Relaxed structures: Zr4CAs4

Hydrostatic pressure was applied to Zr4CAs4. The atoms and the lattice relaxed at each pressure.

Zr4CAs4 (I4/mmm), at 0.5 GPa, relaxed in PBEsol (VASP):
{"group": "I4/mmm", "cell": {"a": 4.633, "c": 21.487}, "sites": [["As", "4d", 0, 0.5, 0.25], ["As", "4e", 0, 0, 0.0754], ["C", "2b", 0, 0, 0.5], ["Zr", "4c", 0, 0.5, 0], ["Zr", "4e", 0, 0, 0.1966]]}

Zr4CAs4 (I4/mmm), at 1 GPa, relaxed in PBEsol (VASP):
{"group": "I4/mmm", "cell": {"a": 4.627, "c": 21.413}, "sites": [["As", "4d", 0, 0.5, 0.25], ["As", "4e", 0, 0, 0.0754], ["C", "2b", 0, 0, 0.5], ["Zr", "4c", 0, 0.5, 0], ["Zr", "4e", 0, 0, 0.1967]]}

Zr4CAs4 (I4/mmm), at 2 GPa, relaxed in PBEsol (VASP):
{"group": "I4/mmm", "cell": {"a": 4.617, "c": 21.269}, "sites": [["As", "4d", 0, 0.5, 0.25], ["As", "4e", 0, 0, 0.0755], ["C", "2b", 0, 0, 0.5], ["Zr", "4c", 0, 0.5, 0], ["Zr", "4e", 0, 0, 0.1969]]}
